Relaxed point defects in Co3Fe9Zr4Hf2 (P-3m1)

Each is one defect in a periodic cell, named by the atoms that it adds and removes. Nearby atoms may have rearranged, and its site needn't be the most stable one. Unless it was free, the lattice is the bulk crystal's, which may come from another functional.

One Hf vacancy (Co12Fe36Hf7Zr16, net moment 83.3 μB), relaxed in r2SCAN:
71
Lattice="-10.0047 0 0 5.0024 -8.6643 0 15.0071 -8.6643 12.1577" pbc="T T T"
Co -2.493 -4.327 0.014
Co 2.493 -4.327 0.014
Co -5.002 0 0
Co 0 -0.01 0.014
Zr 0 -5.779 0.511
Zr -7.501 -1.443 0.511
Zr -2.503 -1.443 0.511
Zr -5.002 -5.776 0.885
Fe 0 -10.092 2.041
Fe 5.002 -10.107 2.044
Fe -3.72 -7.968 2.029
Fe -1.236 -7.951 2.041
Fe 1.236 -7.951 2.041
Fe 3.72 -7.968 2.029
Fe -2.463 -5.791 2.029
Fe 2.463 -5.791 2.029
Fe -6.259 -3.57 2.029
Fe -3.745 -3.57 2.029
Fe -1.252 -3.611 2.044
Fe 1.252 -3.611 2.044
Hf 2.542 -10.132 3.59
Hf 7.462 -10.132 3.59
Hf 0 -5.729 3.59
Co 5.002 -11.552 4.057
Co 0 -11.511 4.056
Co -2.465 -7.241 4.056
Co 2.465 -7.241 4.056
Zr 5.002 -8.347 4.448
Zr -2.776 -4.491 4.448
Zr 2.776 -4.491 4.448
Zr 0 -8.664 4.56
Fe 10.005 -12.991 6.135
Fe 3.754 -10.832 6.054
Fe 6.25 -10.832 6.054
Fe 8.755 -10.829 6.084
Fe 11.255 -10.829 6.084
Fe 2.5 -8.664 6.084
Fe 7.505 -8.664 6.084
Fe 1.25 -6.499 6.084
Fe 3.747 -6.501 6.135
Fe 6.258 -6.501 6.135
Fe 8.755 -6.499 6.084
Fe 0 -4.329 6.054
Zr 7.506 -12.998 7.563
Zr 12.503 -12.998 7.563
Zr 5.002 -8.661 7.563
Zr 10.005 -8.664 7.622
Co 10.005 -14.441 8.147
Co 2.503 -10.109 8.102
Co 7.502 -10.109 8.102
Co 0 -5.774 8.102
Hf 5.002 -11.552 8.577
Hf 10.005 -11.56 8.627
Hf 2.508 -7.216 8.627
Hf 7.497 -7.216 8.627
Fe 15.007 -15.883 10.133
Fe 6.253 -13.716 10.121
Fe 13.756 -13.716 10.121
Fe 7.502 -11.554 10.121
Fe 12.508 -11.554 10.121
Fe 3.754 -9.387 10.121
Fe 6.251 -9.387 10.121
Fe 8.752 -9.387 10.133
Fe 11.257 -9.387 10.133
Fe 10.005 -15.885 10.16
Fe 8.754 -13.718 10.16
Fe 11.255 -13.718 10.16
Zr 15.007 -11.552 11.637
Zr 12.454 -15.854 11.679
Zr 17.561 -15.854 11.679
Zr 10.005 -11.613 11.679

One Zr vacancy (Co12Fe36Hf8Zr15, net moment 83.4 μB), relaxed in r2SCAN:
71
Lattice="-10.0047 0 0 5.0024 -8.6643 0 15.0071 -8.6643 12.1577" pbc="T T T"
Co 0 -8.664 0.006
Co -2.474 -4.317 0.002
Co 2.474 -4.317 0.002
Co 0 -0.031 0.002
Zr 0 -5.823 0.482
Zr -7.463 -1.421 0.482
Zr -2.542 -1.421 0.482
Fe 0 -10.111 2.035
Fe 3.751 -7.97 2.046
Fe 6.253 -7.97 2.046
Fe -1.253 -7.941 2.035
Fe 1.253 -7.941 2.035
Fe -2.477 -5.763 2.046
Fe 2.477 -5.763 2.046
Fe -3.728 -3.596 2.046
Fe -1.24 -3.604 2.034
Fe 1.24 -3.604 2.034
Fe 3.728 -3.596 2.046
Fe 0 -1.456 2.034
Hf 5.002 -5.776 3.217
Hf 2.502 -10.109 3.557
Hf 7.503 -10.109 3.557
Hf 0 -5.775 3.557
Co 0 -11.542 4.049
Co -2.492 -7.225 4.049
Co 2.492 -7.225 4.049
Co 5.002 -11.552 4.057
Zr 5.002 -8.61 4.527
Zr -2.548 -4.359 4.527
Zr 2.548 -4.359 4.527
Zr 0 -8.664 4.566
Fe 3.75 -10.829 6.073
Fe 6.255 -10.829 6.073
Fe 8.755 -10.83 6.087
Fe 11.254 -10.83 6.087
Fe 2.5 -8.664 6.087
Fe 7.505 -8.664 6.087
Fe 1.251 -6.5 6.087
Fe 3.752 -6.498 6.052
Fe 6.252 -6.498 6.052
Fe 8.754 -6.5 6.087
Fe 0 -4.334 6.073
Fe 5.002 -4.333 6.052
Zr 7.511 -13.001 7.591
Zr 12.498 -13.001 7.591
Zr 5.002 -8.656 7.591
Zr 10.005 -8.664 7.638
Co 15.007 -14.444 8.113
Co 7.507 -10.107 8.113
Co 12.503 -10.107 8.113
Co 5.002 -5.776 8.074
Hf 5.002 -11.552 8.59
Hf 10.005 -11.557 8.659
Hf 2.505 -7.218 8.659
Hf 7.5 -7.218 8.659
Fe 6.253 -13.717 10.124
Fe 8.752 -13.717 10.081
Fe 11.258 -13.717 10.081
Fe 13.756 -13.717 10.124
Fe 7.502 -11.553 10.124
Fe 12.507 -11.553 10.124
Fe 3.753 -9.387 10.124
Fe 6.251 -9.387 10.124
Fe 5.002 -7.223 10.081
Fe 15.007 -15.888 10.154
Fe 8.757 -9.385 10.154
Fe 11.252 -9.385 10.154
Zr 15.007 -11.552 11.644
Zr 12.225 -15.722 11.765
Zr 17.789 -15.722 11.765
Zr 10.005 -11.877 11.765

One Fe vacancy (Co12Fe35Hf8Zr16, net moment 80.5 μB), relaxed in r2SCAN:
71
Lattice="-10.0047 0 0 5.0024 -8.6643 0 15.0071 -8.6643 12.1577" pbc="T T T"
Zr -5.017 -5.768 0.528
Zr -0.003 -5.779 0.511
Zr -7.503 -1.44 0.511
Zr -2.494 -1.448 0.506
Fe 5.001 -10.108 2.032
Fe -1.253 -7.941 2.025
Fe 1.254 -7.942 2.028
Fe 3.752 -7.943 2.034
Fe 6.246 -7.94 2.023
Fe -2.506 -5.771 2.023
Fe 2.497 -5.767 2.037
Fe -3.751 -3.61 2.034
Fe -1.251 -3.609 2.032
Fe 3.742 -3.61 2.037
Fe -5 -1.447 2.028
Fe 1.242 -3.605 2.064
Hf 2.501 -10.108 3.556
Hf 7.503 -10.11 3.556
Hf 0.001 -5.775 3.556
Hf 5 -5.775 3.561
Co -2.499 -7.222 4.043
Co 4.999 -11.551 4.067
Co 2.503 -7.217 4.054
Co 5 -2.892 4.054
Zr -0.002 -8.663 4.548
Zr 5.002 -8.666 4.554
Zr -2.5 -4.331 4.554
Zr 2.504 -4.334 4.561
Fe 5.01 -13.002 6.094
Fe 3.754 -10.832 6.088
Fe 6.261 -10.834 6.094
Fe 8.754 -10.829 6.079
Fe 11.252 -10.828 6.08
Fe 2.498 -8.662 6.08
Fe 7.502 -8.664 6.083
Fe 1.249 -6.498 6.079
Fe 3.761 -6.499 6.082
Fe 6.259 -6.502 6.058
Fe 8.753 -6.497 6.083
Fe 5.008 -4.34 6.082
Zr 7.53 -13.012 7.61
Zr 12.512 -12.992 7.607
Zr 5.001 -8.672 7.607
Zr 9.986 -8.654 7.602
Co 10.001 -14.438 8.115
Co 15.013 -14.439 8.125
Co 7.505 -10.114 8.125
Co 12.51 -10.111 8.116
Hf 5.029 -11.568 8.615
Hf 10.023 -11.536 8.582
Hf 2.496 -7.245 8.582
Hf 7.483 -7.209 8.599
Fe 9.979 -15.849 10.096
Fe 6.299 -13.723 10.145
Fe 11.212 -13.714 10.096
Fe 13.756 -13.718 10.123
Fe 7.53 -11.59 10.145
Fe 12.506 -11.562 10.124
Fe 3.76 -9.382 10.124
Fe 6.252 -9.386 10.123
Fe 8.747 -9.391 10.119
Fe 11.255 -9.386 10.122
Fe 10.006 -7.212 10.119
Zr 12.482 -15.871 11.631
Zr 17.504 -15.877 11.648
Zr 9.996 -11.552 11.648
Zr 15.023 -11.562 11.649
Co 12.502 -12.997 12.138
Co 5.001 -8.661 12.138
Co 10.002 -8.663 12.142
Co 17.505 -12.995 12.155

One Co vacancy (Co11Fe36Hf8Zr16, net moment 80.5 μB), relaxed in r2SCAN:
71
Lattice="-10.0047 0 0 5.0024 -8.6643 0 15.0071 -8.6643 12.1577" pbc="T T T"
Co -2.501 -4.332 0
Co 2.501 -4.332 0
Co -5.002 0 0
Zr -5.002 -5.759 0.513
Zr 0 -5.776 0.524
Zr -7.489 -1.452 0.513
Zr -2.516 -1.452 0.513
Fe 0 -10.098 2.027
Fe 5.002 -10.093 2.013
Fe -1.258 -7.94 2.044
Fe 1.258 -7.94 2.044
Fe 3.765 -7.95 2.013
Fe 6.24 -7.95 2.013
Fe -2.502 -5.784 2.044
Fe 2.502 -5.784 2.044
Fe -3.743 -3.615 2.027
Fe -1.245 -3.605 2.044
Fe 1.245 -3.605 2.044
Fe 3.743 -3.615 2.027
Hf 2.503 -10.108 3.547
Hf 7.502 -10.108 3.547
Hf 5.002 -5.778 3.547
Hf 0 -5.776 3.557
Co -5.002 -2.888 4.035
Co 2.492 -7.215 4.067
Co 7.512 -7.215 4.067
Co 0 -2.898 4.067
Zr 5.002 -8.664 4.537
Zr 0 -8.661 4.551
Zr -2.498 -4.334 4.551
Zr 2.498 -4.334 4.551
Fe 5.002 -12.998 6.093
Fe 1.249 -10.831 6.064
Fe 3.753 -10.828 6.079
Fe 6.252 -10.828 6.079
Fe 8.755 -10.831 6.064
Fe 2.504 -8.664 6.079
Fe 7.501 -8.664 6.079
Fe 1.249 -6.498 6.093
Fe 3.753 -6.501 6.079
Fe 6.252 -6.501 6.079
Fe 8.755 -6.498 6.093
Fe 5.002 -4.331 6.064
Zr 7.506 -12.995 7.606
Zr 12.503 -12.995 7.606
Zr 5.002 -8.664 7.621
Zr 10.005 -8.668 7.606
Co 15.007 -14.441 8.123
Co 7.512 -10.113 8.091
Co 12.497 -10.113 8.091
Co 5.002 -5.766 8.091
Hf 5.002 -11.551 8.611
Hf 10.005 -11.552 8.601
Hf 2.503 -7.221 8.611
Hf 7.502 -7.221 8.611
Fe 6.262 -13.713 10.13
Fe 8.76 -13.723 10.113
Fe 11.25 -13.723 10.113
Fe 13.748 -13.713 10.13
Fe 7.502 -11.545 10.113
Fe 12.507 -11.545 10.113
Fe 3.765 -9.379 10.145
Fe 6.24 -9.379 10.145
Fe 8.747 -9.389 10.113
Fe 11.262 -9.389 10.113
Fe 5.002 -7.236 10.145
Fe 10.005 -7.23 10.13
Zr 12.52 -15.876 11.645
Zr 17.494 -15.876 11.645
Zr 10.005 -11.552 11.634
Zr 15.007 -11.569 11.645
